Relaxed structures from a DFT study of these cases:
- bis(cyclopentadienyl)ruthenium adsorbed on a full inhibitor layer of bis(dimethylamino)dimethylsilane (bound by SiMe2(NMe2)2 → SiC6H17N2* + ½ H2; 1.9 per nm²) on bare Ru(0001)
- the reaction RuCp2 → C10H9Ru* + H* (by C-H scission; RuCp2 = bis(cyclopentadienyl)ruthenium) at a full inhibitor layer of bis(dimethylamino)dimethylsilane (bound by SiMe2(NMe2)2 → SiC6H17N2* + ½ H2; 1.9 per nm²) on bare Ru(0001)
- the reaction [C6H17N2Si]* + RuCp2 → C5H5* + [C6H17N2Si]Ru(C5H5)* (RuCp2 = bis(cyclopentadienyl)ruthenium) at a full inhibitor layer of bis(dimethylamino)dimethylsilane (bound by SiMe2(NMe2)2 → SiC6H17N2* + ½ H2; 1.9 per nm²) on bare Ru(0001)
- bis(cyclopentadienyl)ruthenium adsorbed on a full inhibitor layer of bis(dimethylamino)dimethylsilane (bound by SiMe2(NMe2)2 → SiC6H17N2* + ½ H2; 1.9 per nm²), less one molecule per cell, on bare Ru(0001)
- the reaction RuCp2 → C10H9Ru* + H* (by C-H scission; RuCp2 = bis(cyclopentadienyl)ruthenium) at a full inhibitor layer of bis(dimethylamino)dimethylsilane (bound by SiMe2(NMe2)2 → SiC6H17N2* + ½ H2; 1.9 per nm²), less one molecule per cell, on bare Ru(0001)
- the reaction [C6H17N2Si]* + RuCp2 → C5H5* + [C6H17N2Si]Ru(C5H5)* (RuCp2 = bis(cyclopentadienyl)ruthenium) at a full inhibitor layer of bis(dimethylamino)dimethylsilane (bound by SiMe2(NMe2)2 → SiC6H17N2* + ½ H2; 1.9 per nm²), less one molecule per cell, on bare Ru(0001)

They can include metastable forms and reference structures, such as a clean host or a free molecule. Learned potentials proposed many of the starting structures, and made any amorphous part.

A slab (C22H44N4Ru101Si2), relaxed in r2SCAN+rVV10 with the first 50 atoms held:
173
Lattice="13.485 0 0 -6.7425 11.6784 0 0 0 27.5" pbc="T T F"
Ru 0 1.557 6
Ru 2.697 1.557 6
Ru 5.394 1.557 6
Ru 8.091 1.557 6
Ru 10.788 1.557 6
Ru -1.349 3.893 6
Ru 1.348 3.893 6
Ru 4.045 3.893 6
Ru 6.742 3.893 6
Ru 9.439 3.893 6
Ru -2.697 6.229 6
Ru 0 6.229 6
Ru 2.697 6.229 6
Ru 5.394 6.229 6
Ru 8.091 6.229 6
Ru -4.046 8.564 6
Ru -1.349 8.564 6
Ru 1.348 8.564 6
Ru 4.045 8.564 6
Ru 6.742 8.564 6
Ru -5.394 10.9 6
Ru -2.697 10.9 6
Ru 0 10.9 6
Ru 2.697 10.9 6
Ru 5.394 10.9 6
Ru 1.348 0.779 8.126
Ru 4.045 0.779 8.126
Ru 6.742 0.779 8.126
Ru 9.439 0.779 8.126
Ru 12.136 0.779 8.126
Ru 0 3.114 8.126
Ru 2.697 3.114 8.126
Ru 5.394 3.114 8.126
Ru 8.091 3.114 8.126
Ru 10.788 3.114 8.126
Ru -1.349 5.45 8.126
Ru 1.348 5.45 8.126
Ru 4.045 5.45 8.126
Ru 6.742 5.45 8.126
Ru 9.439 5.45 8.126
Ru -2.697 7.786 8.126
Ru 0 7.786 8.126
Ru 2.697 7.786 8.126
Ru 5.394 7.786 8.126
Ru 8.091 7.786 8.126
Ru -4.046 10.121 8.126
Ru -1.349 10.121 8.126
Ru 1.348 10.121 8.126
Ru 4.045 10.121 8.126
Ru 6.742 10.121 8.126
Ru 2.688 1.559 10.241
Ru 5.4 1.56 10.249
Ru 8.089 1.552 10.233
Ru 10.801 1.561 10.25
Ru 0 6.227 10.245
Ru 2.706 6.219 10.244
Ru 5.406 6.216 10.242
Ru -1.34 8.576 10.237
Ru 1.348 8.559 10.246
Ru 4.042 8.565 10.238
Ru 6.734 8.565 10.234
Ru -5.393 10.901 10.222
Ru -2.697 10.897 10.23
Ru 2.701 10.905 10.243
Ru 5.385 10.91 10.243
Ru -0.008 1.565 10.271
Ru -1.34 3.872 10.26
Ru 1.348 3.884 10.253
Ru 4.059 3.887 10.255
Ru 6.729 3.902 10.28
Ru 9.448 3.886 10.258
Ru -2.692 6.245 10.276
Ru 8.084 6.221 10.262
Ru -4.04 8.562 10.254
Ru -0.003 10.894 10.263
Ru 1.39 0.768 12.274
Ru 4.033 0.753 12.273
Ru 6.757 0.759 12.276
Ru 9.41 0.774 12.261
Ru 2.689 3.079 12.271
Ru 8.098 3.108 12.272
Ru 10.744 3.106 12.346
Ru -1.336 5.436 12.284
Ru 9.437 5.422 12.276
Ru 1.348 5.479 12.261
Ru 4.017 5.45 12.328
Ru 0.034 7.763 12.298
Ru 2.71 7.782 12.265
Ru 5.372 7.804 12.292
Ru 1.343 10.115 12.34
Ru 4.05 10.089 12.269
Ru 6.73 10.145 12.276
Ru -1.337 10.168 12.345
Ru 12.132 0.735 12.369
Ru 0.034 3.114 12.408
Ru 5.389 3.07 12.375
Ru 6.75 5.475 12.408
Ru -2.634 7.746 12.445
Ru 8.111 7.758 12.368
Ru -4.022 10.157 12.35
H 6.779 8.606 13.277
C -4.191 8.157 13.944
H 2.061 10.301 14.236
C 3.689 5.382 14.446
C -3.969 9.543 14.413
C 10.444 3.08 14.482
N 5.462 2.93 14.64
H -1.261 5.088 14.552
C -3.216 7.305 14.569
Ru -0.792 8.933 14.565
H 0.696 0.216 14.702
N 12.094 0.606 14.657
H 4.601 1.006 14.727
H 6.857 1.366 14.683
H 7.572 2.972 14.652
N -0.127 3.288 14.744
H 2.767 4.857 14.697
H -3.297 6.227 14.655
H 5.331 7.414 14.746
H 2.089 7.649 14.736
H 4.175 10.538 14.733
H 9.984 0.368 14.833
H 9.558 2.516 14.79
H 0.478 5.315 14.808
H 3.445 2.334 14.867
H 10.337 4.084 14.907
N 6.552 5.661 14.858
H 3.587 6.383 14.876
C 1.329 9.752 14.853
H -4.821 10.058 14.859
H 6.401 10.485 14.872
H 8.384 4.607 15.015
C 6.755 2.387 15.072
C -0.383 4.702 15.09
H 1.374 1.878 15.236
C 4.437 2.003 15.163
Si 11.925 2.312 15.19
Si 5.149 4.61 15.204
H 7.023 7.688 15.169
C 1.436 8.369 15.209
C 6.516 11.536 15.164
C 4.164 11.554 15.154
H 1.883 3.555 15.258
C 6.175 7.022 15.322
C -2.769 9.475 15.298
C 1.067 2.883 15.504
C -2.453 8.08 15.536
C 7.792 5.313 15.589
H 8.386 6.215 15.714
C 0.373 10.359 15.736
H 0.121 11.404 15.787
H -2.659 10.227 16.074
H 6.848 2.365 16.17
H -0.567 4.829 16.168
H 4.176 11.473 16.25
H 4.499 1.919 16.258
C 0.566 8.113 16.282
H 6.591 11.59 16.259
H 5.912 7.022 16.389
H -2.162 7.653 16.491
H 0.893 2.944 16.587
H 7.589 4.896 16.584
C -0.088 9.337 16.615
H 0.411 7.157 16.76
C 11.865 2.263 17.078
C 4.972 4.459 17.08
H 3.996 4.021 17.306
H 10.877 1.923 17.399
H -0.816 9.469 17.401
H -1.49 3.266 17.492
H -0.878 1.617 17.552
H 5.728 3.843 17.573
H 4.988 5.442 17.557

A slab (C12H34N4Ru100Si2), relaxed in r2SCAN+rVV10 with the first 50 atoms held:
152
Lattice="13.485 0 0 -6.7425 11.6784 0 0 0 25" pbc="T T F"
Ru 0 1.557 6
Ru 2.697 1.557 6
Ru 5.394 1.557 6
Ru 8.091 1.557 6
Ru 10.788 1.557 6
Ru -1.349 3.893 6
Ru 1.348 3.893 6
Ru 4.045 3.893 6
Ru 6.742 3.893 6
Ru 9.439 3.893 6
Ru -2.697 6.229 6
Ru 0 6.229 6
Ru 2.697 6.229 6
Ru 5.394 6.229 6
Ru 8.091 6.229 6
Ru -4.046 8.564 6
Ru -1.349 8.564 6
Ru 1.348 8.564 6
Ru 4.045 8.564 6
Ru 6.742 8.564 6
Ru -5.394 10.9 6
Ru -2.697 10.9 6
Ru 0 10.9 6
Ru 2.697 10.9 6
Ru 5.394 10.9 6
Ru 1.348 0.779 8.126
Ru 4.045 0.779 8.126
Ru 6.742 0.779 8.126
Ru 9.439 0.779 8.126
Ru 12.136 0.779 8.126
Ru 0 3.114 8.126
Ru 2.697 3.114 8.126
Ru 5.394 3.114 8.126
Ru 8.091 3.114 8.126
Ru 10.788 3.114 8.126
Ru -1.349 5.45 8.126
Ru 1.348 5.45 8.126
Ru 4.045 5.45 8.126
Ru 6.742 5.45 8.126
Ru 9.439 5.45 8.126
Ru -2.697 7.786 8.126
Ru 0 7.786 8.126
Ru 2.697 7.786 8.126
Ru 5.394 7.786 8.126
Ru 8.091 7.786 8.126
Ru -4.046 10.121 8.126
Ru -1.349 10.121 8.126
Ru 1.348 10.121 8.126
Ru 4.045 10.121 8.126
Ru 6.742 10.121 8.126
Ru 2.695 1.555 10.243
Ru 8.092 1.562 10.247
Ru 10.792 1.557 10.229
Ru 1.343 3.896 10.25
Ru 4.059 3.893 10.249
Ru -2.695 6.238 10.245
Ru -1.35 8.566 10.246
Ru -5.396 10.901 10.248
Ru 5.393 10.904 10.25
Ru -0.008 1.554 10.251
Ru 5.395 1.56 10.251
Ru -1.352 3.88 10.253
Ru 6.739 3.903 10.277
Ru 9.44 3.878 10.26
Ru 0.002 6.234 10.257
Ru 2.703 6.228 10.251
Ru 5.398 6.221 10.251
Ru 8.077 6.232 10.269
Ru -4.049 8.562 10.256
Ru 1.347 8.571 10.257
Ru 4.042 8.571 10.252
Ru 6.747 8.572 10.25
Ru -2.696 10.904 10.256
Ru 0.002 10.901 10.252
Ru 2.698 10.901 10.257
Ru 4.033 0.75 12.292
Ru 6.76 0.746 12.285
Ru 1.352 0.756 12.292
Ru 9.443 0.784 12.299
Ru 12.132 0.762 12.295
Ru 0.04 3.079 12.325
Ru 2.683 3.083 12.265
Ru 8.097 3.085 12.294
Ru 3.988 5.439 12.314
Ru -1.354 5.457 12.31
Ru 1.338 5.489 12.293
Ru 9.451 5.451 12.306
Ru -2.698 7.833 12.299
Ru 0.008 7.806 12.301
Ru 2.663 7.812 12.291
Ru 5.381 7.822 12.291
Ru 8.119 7.827 12.289
Ru -4.049 10.119 12.308
Ru -1.347 10.113 12.305
Ru 1.353 10.131 12.312
Ru 4.042 10.14 12.305
Ru 6.745 10.143 12.302
Ru 5.397 3.076 12.376
Ru 10.788 3.166 12.377
Ru 6.724 5.488 12.398
C 10.843 4.555 14.03
H -1.771 5.34 14.133
H 9.922 5.227 14.185
H 0.285 2.968 14.339
H 5.049 7.406 14.335
C 3.523 5.276 14.407
N 5.414 2.991 14.636
H 2.718 4.563 14.635
H 4.449 1.112 14.75
H 10.294 1.535 14.67
H 7.548 2.919 14.691
N 6.428 5.788 14.677
H 6.769 7.879 14.653
H 6.73 1.36 14.839
H 3.209 6.234 14.839
H 3.35 2.494 14.888
C 5.97 7.178 14.913
H -0.83 1.805 15.139
C 6.681 2.416 15.131
Si 5.083 4.686 15.146
H 8.384 6.377 15.148
C 4.336 2.121 15.171
C -0.125 2.61 15.341
H 0.544 5.234 15.312
H 8.082 4.65 15.4
C 7.651 5.644 15.493
C 10.023 1.471 15.73
H 9.024 1.022 15.791
H 0.763 2.193 15.835
Si 11.092 4.053 15.843
H 5.702 7.348 15.967
N -0.701 3.688 16.079
H 10.725 0.777 16.218
H 6.75 2.478 16.227
H 4.403 2.045 16.265
N 10.032 2.79 16.341
C 0.261 4.762 16.27
H -2.319 6.455 16.419
H 7.432 5.841 16.551
H 1.175 4.363 16.725
H -0.135 5.535 16.926
C -2.722 5.56 16.9
C 5.038 4.67 17.029
H 9.696 5.727 17.046
H 4.128 4.167 17.365
H 4.99 5.69 17.417
H 5.887 4.176 17.505
C 9.635 2.709 17.74
H 8.651 2.232 17.818
H -2.262 5.474 17.887
H 9.566 3.699 18.189
H 10.337 2.109 18.337

A slab (C22H44N4Ru101Si2), relaxed in r2SCAN+rVV10 with the first 50 atoms held:
173
Lattice="13.485 0 0 -6.7425 11.6784 0 0 0 27.5" pbc="T T F"
Ru 0 1.557 6
Ru 2.697 1.557 6
Ru 5.394 1.557 6
Ru 8.091 1.557 6
Ru 10.788 1.557 6
Ru -1.349 3.893 6
Ru 1.348 3.893 6
Ru 4.045 3.893 6
Ru 6.742 3.893 6
Ru 9.439 3.893 6
Ru -2.697 6.229 6
Ru 0 6.229 6
Ru 2.697 6.229 6
Ru 5.394 6.229 6
Ru 8.091 6.229 6
Ru -4.046 8.564 6
Ru -1.349 8.564 6
Ru 1.348 8.564 6
Ru 4.045 8.564 6
Ru 6.742 8.564 6
Ru -5.394 10.9 6
Ru -2.697 10.9 6
Ru 0 10.9 6
Ru 2.697 10.9 6
Ru 5.394 10.9 6
Ru 1.348 0.779 8.126
Ru 4.045 0.779 8.126
Ru 6.742 0.779 8.126
Ru 9.439 0.779 8.126
Ru 12.136 0.779 8.126
Ru 0 3.114 8.126
Ru 2.697 3.114 8.126
Ru 5.394 3.114 8.126
Ru 8.091 3.114 8.126
Ru 10.788 3.114 8.126
Ru -1.349 5.45 8.126
Ru 1.348 5.45 8.126
Ru 4.045 5.45 8.126
Ru 6.742 5.45 8.126
Ru 9.439 5.45 8.126
Ru -2.697 7.786 8.126
Ru 0 7.786 8.126
Ru 2.697 7.786 8.126
Ru 5.394 7.786 8.126
Ru 8.091 7.786 8.126
Ru -4.046 10.121 8.126
Ru -1.349 10.121 8.126
Ru 1.348 10.121 8.126
Ru 4.045 10.121 8.126
Ru 6.742 10.121 8.126
Ru -0.013 1.56 10.23
Ru 8.091 1.558 10.239
Ru 1.35 3.893 10.24
Ru 2.703 6.227 10.245
Ru -4.043 8.564 10.242
Ru -1.349 8.568 10.237
Ru 4.04 8.564 10.243
Ru 6.748 8.567 10.24
Ru -5.39 10.904 10.238
Ru 5.392 10.903 10.241
Ru 2.686 1.548 10.255
Ru 5.395 1.557 10.263
Ru 10.787 1.564 10.26
Ru -1.355 3.893 10.252
Ru 4.059 3.897 10.262
Ru 6.741 3.896 10.278
Ru 9.451 3.886 10.256
Ru -2.695 6.226 10.253
Ru -0.004 6.232 10.26
Ru 5.393 6.214 10.256
Ru 8.089 6.218 10.276
Ru 1.349 8.562 10.251
Ru -2.701 10.895 10.254
Ru -0.002 10.894 10.255
Ru 2.692 10.897 10.253
Ru 6.755 0.737 12.293
Ru 4.072 0.757 12.274
Ru 9.42 0.758 12.283
Ru 12.119 0.788 12.28
Ru 0.018 3.149 12.283
Ru 2.67 3.112 12.268
Ru 8.112 3.101 12.279
Ru -1.34 5.475 12.297
Ru 1.328 5.471 12.286
Ru 3.991 5.452 12.344
Ru 9.454 5.473 12.294
Ru -2.666 7.772 12.301
Ru -0.005 7.785 12.308
Ru 2.675 7.808 12.294
Ru 5.363 7.805 12.277
Ru 8.15 7.772 12.272
Ru -1.329 10.107 12.301
Ru 1.354 10.123 12.311
Ru 4.016 10.104 12.285
Ru 6.721 10.113 12.307
Ru 1.346 0.806 12.398
Ru 5.414 3.079 12.376
Ru 10.81 3.099 12.408
Ru 6.751 5.469 12.38
Ru -4.042 10.122 12.41
H 5.271 7.406 14.444
C -5.088 9.747 14.431
C 7.009 10.248 14.425
C 0.373 0.023 14.522
C 1.757 0.414 14.515
C 3.665 5.385 14.484
C -4.18 10.858 14.499
H 11.043 0.361 14.555
H 0.038 2.703 14.554
C 10.582 3.22 14.59
H 7.011 7.772 14.629
H 13.012 0.697 14.704
H 4.346 1.217 14.726
H 9.528 2.896 14.676
N 5.441 3.003 14.665
H 10.55 4.319 14.716
H 2.798 4.769 14.75
N 6.583 5.728 14.673
H 3.362 2.695 14.779
H 7.538 2.75 14.766
H -4.808 8.767 14.8
H 6.605 1.265 14.886
H 3.45 6.386 14.874
H 6.208 9.732 14.942
H 2.084 1.312 15.009
H 8.622 6.157 14.952
C 6.207 7.124 14.96
H -3.202 10.787 14.962
C 4.282 2.232 15.138
H 0.01 4.377 15.135
C 6.633 2.319 15.193
H 8.2 4.478 15.249
Si 5.203 4.706 15.178
H 9.455 0.251 15.292
C 0.237 3.343 15.423
C 7.857 5.498 15.381
C 10.528 0.11 15.486
H 1.3 3.27 15.668
H 3.958 10.731 15.704
H 6.047 7.291 16.038
H 4.264 2.161 16.237
Si 11.162 2.708 16.24
H 6.672 2.369 16.292
H 7.756 5.714 16.454
N 10.989 0.95 16.608
N -0.563 2.91 16.582
H -5.166 10.309 16.73
Ru -0.322 0.755 17.066
C 5.236 4.688 17.069
H 9.148 3.46 17.43
H 10.361 4.731 17.384
C 10.216 3.66 17.549
H 4.356 4.166 17.452
H 6.12 4.221 17.51
H -0.427 4.84 17.462
H 5.18 5.71 17.453
C -5.639 10.891 17.506
H 9.095 0.783 17.556
H 2.529 0.928 17.744
C -0.209 3.794 17.708
C 10.156 0.606 17.774
H 0.861 3.705 17.907
C 1.596 0.456 18.013
H 6.022 9.68 17.972
H 3.54 11.224 18.004
C 6.609 10.571 18.136
H 10.443 1.189 18.645
H 10.482 3.441 18.584
H -0.755 3.515 18.606
C 0.624 0.933 18.952
C 6.302 11.655 19.03
H 0.686 1.846 19.524
H 12.186 0.045 19.68

A slab (C22H44N4Ru101Si2), relaxed in r2SCAN+rVV10 with the first 50 atoms held:
173
Lattice="13.485 0 0 -6.7425 11.6784 0 0 0 27.5" pbc="T T F"
Ru 0 1.557 6
Ru 2.697 1.557 6
Ru 5.394 1.557 6
Ru 8.091 1.557 6
Ru 10.788 1.557 6
Ru -1.349 3.893 6
Ru 1.348 3.893 6
Ru 4.045 3.893 6
Ru 6.742 3.893 6
Ru 9.439 3.893 6
Ru -2.697 6.229 6
Ru 0 6.229 6
Ru 2.697 6.229 6
Ru 5.394 6.229 6
Ru 8.091 6.229 6
Ru -4.046 8.564 6
Ru -1.349 8.564 6
Ru 1.348 8.564 6
Ru 4.045 8.564 6
Ru 6.742 8.564 6
Ru -5.394 10.9 6
Ru -2.697 10.9 6
Ru 0 10.9 6
Ru 2.697 10.9 6
Ru 5.394 10.9 6
Ru 1.348 0.779 8.126
Ru 4.045 0.779 8.126
Ru 6.742 0.779 8.126
Ru 9.439 0.779 8.126
Ru 12.136 0.779 8.126
Ru 0 3.114 8.126
Ru 2.697 3.114 8.126
Ru 5.394 3.114 8.126
Ru 8.091 3.114 8.126
Ru 10.788 3.114 8.126
Ru -1.349 5.45 8.126
Ru 1.348 5.45 8.126
Ru 4.045 5.45 8.126
Ru 6.742 5.45 8.126
Ru 9.439 5.45 8.126
Ru -2.697 7.786 8.126
Ru 0 7.786 8.126
Ru 2.697 7.786 8.126
Ru 5.394 7.786 8.126
Ru 8.091 7.786 8.126
Ru -4.046 10.121 8.126
Ru -1.349 10.121 8.126
Ru 1.348 10.121 8.126
Ru 4.045 10.121 8.126
Ru 6.742 10.121 8.126
Ru -0.009 1.567 10.241
Ru 8.094 1.556 10.238
Ru 1.335 3.891 10.234
Ru 9.433 3.888 10.243
Ru 0 6.231 10.237
Ru 2.705 6.232 10.24
Ru 5.395 6.218 10.245
Ru -4.046 8.56 10.245
Ru -1.354 8.56 10.24
Ru 1.347 8.559 10.248
Ru 4.037 8.57 10.242
Ru -5.389 10.903 10.239
Ru 0.001 10.893 10.248
Ru 5.392 10.906 10.248
Ru 2.692 1.552 10.263
Ru 5.394 1.551 10.258
Ru 10.787 1.551 10.264
Ru -1.335 3.9 10.256
Ru 4.065 3.893 10.252
Ru 6.744 3.9 10.271
Ru -2.688 6.231 10.259
Ru 8.077 6.226 10.279
Ru 6.748 8.572 10.256
Ru -2.702 10.897 10.254
Ru 2.695 10.898 10.257
Ru 6.767 0.721 12.275
Ru 4.076 0.754 12.279
Ru 9.44 0.757 12.302
Ru 12.1 0.802 12.31
Ru 0.03 3.133 12.302
Ru 2.705 3.139 12.3
Ru 8.11 3.079 12.281
Ru 10.811 3.101 12.31
Ru 3.998 5.412 12.298
Ru 1.307 5.477 12.272
Ru 9.447 5.465 12.305
Ru -2.674 7.819 12.302
Ru -0.007 7.79 12.3
Ru 2.672 7.806 12.287
Ru 5.363 7.795 12.285
Ru 8.13 7.774 12.284
Ru -1.33 10.104 12.3
Ru 1.348 10.105 12.309
Ru 4.006 10.122 12.3
Ru 6.724 10.116 12.309
Ru 1.348 0.807 12.36
Ru 5.458 3.04 12.365
Ru -1.383 5.442 12.394
Ru 6.708 5.478 12.386
Ru -4.041 10.114 12.43
C -2.615 4.734 14.046
H 10.751 3.612 14.216
C 3.478 4.66 14.244
H 9.806 5.158 14.189
H 2.99 3.645 14.311
H 6.174 7.825 14.342
C 7.014 10.225 14.432
C -6.446 11.674 14.394
C 1.654 0.462 14.482
H 7.808 3.238 14.533
H 4.56 7.033 14.459
C -5.07 9.791 14.503
C -4.224 10.943 14.533
H 12.917 0.599 14.667
N 5.719 2.866 14.682
H 2.784 5.346 14.732
N 6.256 5.751 14.707
H 5.211 0.836 14.838
H 7.362 1.555 14.848
H 0.949 6.57 14.75
H 0.084 3.443 14.882
C 5.577 7.054 14.869
H -4.769 8.824 14.886
H 1.91 1.395 14.968
H 6.213 9.714 14.954
H -3.236 10.942 14.973
H 3.846 1.94 15.054
C 7.107 2.593 15.085
Si 5.078 4.467 15.113
H 8.093 6.648 15.112
C 4.899 1.79 15.279
H -2.152 7.783 15.272
H 8.063 4.922 15.439
C 7.481 5.835 15.513
Si -1.913 5.374 15.613
C 0.436 3.951 15.805
H 1.52 4.01 15.794
C 0.716 6.416 15.815
H 11.618 2.442 15.889
H 5.525 7.363 15.924
N -0.169 5.26 16.007
H 9.893 2.715 16.108
C -2.454 7.089 16.064
H 7.251 2.754 16.167
H -3.541 7.145 16.153
H 0.218 7.312 16.181
H 5.039 1.745 16.368
H 1.634 6.259 16.386
C 10.873 2.811 16.592
H 0.141 3.205 16.646
H 7.252 6.04 16.569
N -2.348 4.215 16.981
C 4.894 4.523 16.992
H -2.015 7.416 17.01
H 4.103 3.839 17.309
H 9.068 4.542 17.344
H 4.603 5.527 17.316
H 10.89 2.183 17.487
H 5.804 4.253 17.537
C 10.033 4.647 17.854
Ru -0.411 4.468 17.958
H 10.166 5.682 18.155
H 10.013 4.021 18.749
H 2.34 4.68 18.958
H 0.741 6.851 19.068
C 1.305 4.696 19.264
C 0.462 5.842 19.336
H 0.859 2.539 19.703
C 0.519 3.564 19.676
C -0.832 5.431 19.803
C -0.781 4.01 20.034
H -1.67 6.081 20.004
H -1.582 3.39 20.405

A slab (C12H34N4Ru100Si2), relaxed in r2SCAN+rVV10 with the first 50 atoms held:
152
Lattice="13.485 0 0 -6.7425 11.6784 0 0 0 25" pbc="T T F"
Ru 0 1.557 6
Ru 2.697 1.557 6
Ru 5.394 1.557 6
Ru 8.091 1.557 6
Ru 10.788 1.557 6
Ru -1.349 3.893 6
Ru 1.348 3.893 6
Ru 4.045 3.893 6
Ru 6.742 3.893 6
Ru 9.439 3.893 6
Ru -2.697 6.229 6
Ru 0 6.229 6
Ru 2.697 6.229 6
Ru 5.394 6.229 6
Ru 8.091 6.229 6
Ru -4.046 8.564 6
Ru -1.349 8.564 6
Ru 1.348 8.564 6
Ru 4.045 8.564 6
Ru 6.742 8.564 6
Ru -5.394 10.9 6
Ru -2.697 10.9 6
Ru 0 10.9 6
Ru 2.697 10.9 6
Ru 5.394 10.9 6
Ru 1.348 0.779 8.126
Ru 4.045 0.779 8.126
Ru 6.742 0.779 8.126
Ru 9.439 0.779 8.126
Ru 12.136 0.779 8.126
Ru 0 3.114 8.126
Ru 2.697 3.114 8.126
Ru 5.394 3.114 8.126
Ru 8.091 3.114 8.126
Ru 10.788 3.114 8.126
Ru -1.349 5.45 8.126
Ru 1.348 5.45 8.126
Ru 4.045 5.45 8.126
Ru 6.742 5.45 8.126
Ru 9.439 5.45 8.126
Ru -2.697 7.786 8.126
Ru 0 7.786 8.126
Ru 2.697 7.786 8.126
Ru 5.394 7.786 8.126
Ru 8.091 7.786 8.126
Ru -4.046 10.121 8.126
Ru -1.349 10.121 8.126
Ru 1.348 10.121 8.126
Ru 4.045 10.121 8.126
Ru 6.742 10.121 8.126
Ru 2.693 1.553 10.248
Ru 8.091 1.559 10.244
Ru 4.057 3.893 10.249
Ru 9.428 3.883 10.244
Ru -0.001 6.23 10.236
Ru 2.704 6.228 10.249
Ru -1.347 8.563 10.25
Ru -5.396 10.901 10.249
Ru 10.789 1.548 10.25
Ru -0.008 1.558 10.258
Ru 5.392 1.557 10.252
Ru -1.34 3.9 10.251
Ru 1.342 3.897 10.253
Ru 6.739 3.9 10.273
Ru -2.684 6.232 10.253
Ru 5.397 6.218 10.252
Ru 8.075 6.231 10.263
Ru -4.051 8.561 10.258
Ru 1.347 8.567 10.254
Ru 4.042 8.57 10.253
Ru 6.746 8.57 10.251
Ru -2.699 10.903 10.254
Ru 0 10.898 10.252
Ru 2.697 10.901 10.256
Ru 5.395 10.906 10.252
Ru 4.031 0.746 12.293
Ru 6.76 0.741 12.285
Ru 1.34 0.772 12.304
Ru 9.434 0.768 12.301
Ru 12.135 0.763 12.309
Ru 0.04 3.087 12.32
Ru 2.677 3.081 12.269
Ru 8.097 3.081 12.288
Ru 10.796 3.108 12.313
Ru 3.99 5.437 12.314
Ru 9.455 5.447 12.295
Ru 1.318 5.481 12.293
Ru -2.698 7.831 12.304
Ru -0.005 7.791 12.297
Ru 2.666 7.811 12.288
Ru 5.381 7.818 12.291
Ru 8.115 7.823 12.287
Ru -4.051 10.118 12.308
Ru -1.348 10.113 12.302
Ru 1.347 10.119 12.312
Ru 4.041 10.136 12.306
Ru 6.75 10.135 12.302
Ru 5.398 3.073 12.374
Ru -1.397 5.441 12.368
Ru 6.731 5.481 12.399
C -2.584 4.729 14.002
H 9.806 5.064 14.142
H 10.853 3.592 14.192
C 3.601 5.289 14.413
H 5.16 7.422 14.36
N 5.422 2.966 14.633
H 0.409 3.546 14.611
H 4.408 1.111 14.74
H 7.543 2.837 14.679
H 2.769 4.616 14.656
N 6.487 5.758 14.685
H 6.881 7.837 14.698
H 6.698 1.298 14.841
H 0.98 6.128 14.756
H 3.329 6.266 14.827
H 3.343 2.52 14.869
C 6.063 7.154 14.945
C 6.67 2.356 15.13
H 8.459 6.287 15.147
H -1.605 7.728 15.137
C 4.317 2.123 15.159
Si 5.137 4.667 15.155
H 8.112 4.571 15.372
C 7.712 5.571 15.49
H -3.275 7.464 15.599
H 9.801 2.903 15.697
C 0.112 3.66 15.69
Si -2 5.349 15.686
C 0.69 5.995 15.822
C -2.246 7.187 15.839
H -0.671 2.925 15.886
N -0.332 4.995 15.99
H 5.794 7.311 15.999
H 6.742 2.42 16.225
H 0.352 6.967 16.181
H 4.373 2.045 16.253
H 0.998 3.39 16.279
H 1.591 5.712 16.376
H 7.519 5.754 16.554
C 9.971 3.181 16.738
H -2.029 7.556 16.845
N 10.511 4.519 16.859
C 5.095 4.642 17.037
H 10.629 2.419 17.181
H 9.007 3.113 17.261
H 4.183 4.144 17.375
H 5.056 5.661 17.429
H 5.943 4.143 17.511
C -2.779 4.866 18.257
H -2.378 5.874 18.355
H -2.084 4.179 18.76
H 9.752 4.829 18.797
